Relaxed structures: PbI2 on CdI2

In the stack, the two sheets are strained by up to about 3% to share a cell.

The stack (Cd13I50Pb12), relaxed in r2SCAN+rVV10:
75
Lattice="15.5739 0 0 -7.787 13.4874 0 0 0 25.0547" pbc="T T F"
I 8.985 0.345 7.031
I 4.791 1.381 7.032
I 0.6 2.42 7.034
I 11.982 3.458 7.032
I 7.787 4.496 7.031
I 3.594 5.534 7.033
I -0.598 6.571 7.035
I 10.781 7.609 7.033
I 6.588 8.648 7.033
I 2.396 9.684 7.034
I -1.798 10.72 7.034
I -5.991 11.758 7.034
I 5.392 12.796 7.033
Cd 0 -0.001 8.724
Cd 11.38 1.037 8.723
Cd 7.188 2.075 8.723
Cd 2.996 3.113 8.725
Cd -1.198 4.15 8.726
Cd 10.183 5.188 8.724
Cd 5.991 6.225 8.725
Cd 1.798 7.263 8.73
Cd -2.396 8.299 8.729
Cd 8.986 9.336 8.725
Cd 4.791 10.374 8.727
Cd 0.597 11.413 8.728
Cd -3.594 12.449 8.726
I 2.4 0.685 10.431
I 13.781 1.739 10.426
I 9.588 2.774 10.39
I 5.39 3.79 10.403
I 1.197 4.839 10.433
I -3.001 5.89 10.42
I 8.371 6.917 10.408
I 4.187 7.948 10.429
I 0.003 8.992 10.436
I -4.196 10.029 10.432
I 7.185 11.067 10.435
I 3.005 12.109 10.423
I -1.185 13.135 10.414
I 13.286 0.161 14.243
I 1.605 2.422 14.239
I -2.28 4.656 14.249
I 1.609 6.917 14.235
I -2.285 9.16 14.237
I 5.506 9.166 14.241
I -6.178 11.411 14.235
I 1.599 11.406 14.245
I 5.49 0.176 14.255
I 9.391 2.411 14.279
I 5.503 4.678 14.266
I 9.408 6.914 14.262
Pb 0.31 0.17 16.168
Pb 8.099 0.17 16.173
Pb 4.203 2.416 16.172
Pb 11.991 2.419 16.173
Pb 0.31 4.665 16.168
Pb 8.096 4.666 16.176
Pb -3.585 6.915 16.171
Pb 4.203 6.913 16.17
Pb 0.31 9.162 16.168
Pb 8.096 9.162 16.17
Pb -3.584 11.41 16.169
Pb 4.205 11.41 16.169
I 2.905 0.17 18.091
I 10.692 0.169 18.092
I -0.988 2.417 18.092
I 6.798 2.418 18.092
I 2.905 4.667 18.093
I 10.693 4.665 18.092
I -0.987 6.913 18.093
I 6.799 6.915 18.092
I -4.881 9.162 18.092
I 2.905 9.162 18.093
I -0.989 11.409 18.093
I 6.799 11.41 18.091
